Crystal record: Ti8CoZn3 (P4/mmm)

The starting structure is a guess, made by putting other elements into another crystal's structure, and relaxing or resizing it with learned potentials.

How was it computed?
VASP relaxed the cell in r2SCAN, with PBE PAW potentials (Ti_sv, Co, Zn), a 450 eV cutoff, Gaussian smearing of 0.1 eV. A copy was also relaxed with PBEsol (VASP).

Computing times, on virtual CPUs of a shared AMD EPYC server
Method | k-points | One run
r2SCAN (VASP) | 10×10×2 | not given
r2SCAN (GPAW) | 10×10×2 | 32 min on 8 CPUs
PBEsol (VASP) | 10×10×2 | not given
MS0 (VASP) | 10×10×2 | not given
One run is the wall time to compute the 12-atom cell from scratch, at fixed geometry with those k-points, plus any analysis of its bands, orbitals and charges, which differs between methods.

r2SCAN tends to overstate a metal's moments. The density of states is a broadened average over interpolated bands, and can be 20% or more from the value at the Fermi level itself. The spins were started parallel, and another order may lie lower.

What does the calculation predict?
Property | Method and value
Formation energy (eV/atom) | r2SCAN gives −0.218, PBEsol gives −0.206
Spin moment per atom (μB) | r2SCAN gives 0.03, PBEsol gives 0.02
Volume per atom (Å³) | r2SCAN gives 15.68, PBEsol gives 15.17
Density of states within 0.4 eV of E_F (states/eV per atom) | r2SCAN gives 0.75, PBEsol gives 0.90

It has no band gap in r2SCAN, and the states at the Fermi level are mainly Ti d. The machine-learned potential SevenNet-0 has no result, as it relaxes the parent to another structure.

Where are the atoms?
The crystal is tetragonal, P4/mmm (No. 123), with a = 3.000 Å, c = 20.902 Å. Its sites are Ti 2g (0, 0, 0.1600), 2g (0, 0, 0.3280), 2h (1/2, 1/2, 0.0717), 2h (1/2, 1/2, 0.4164); Co 1a (0, 0, 0); Zn 1b (0, 0, 1/2), 2h (1/2, 1/2, 0.2439).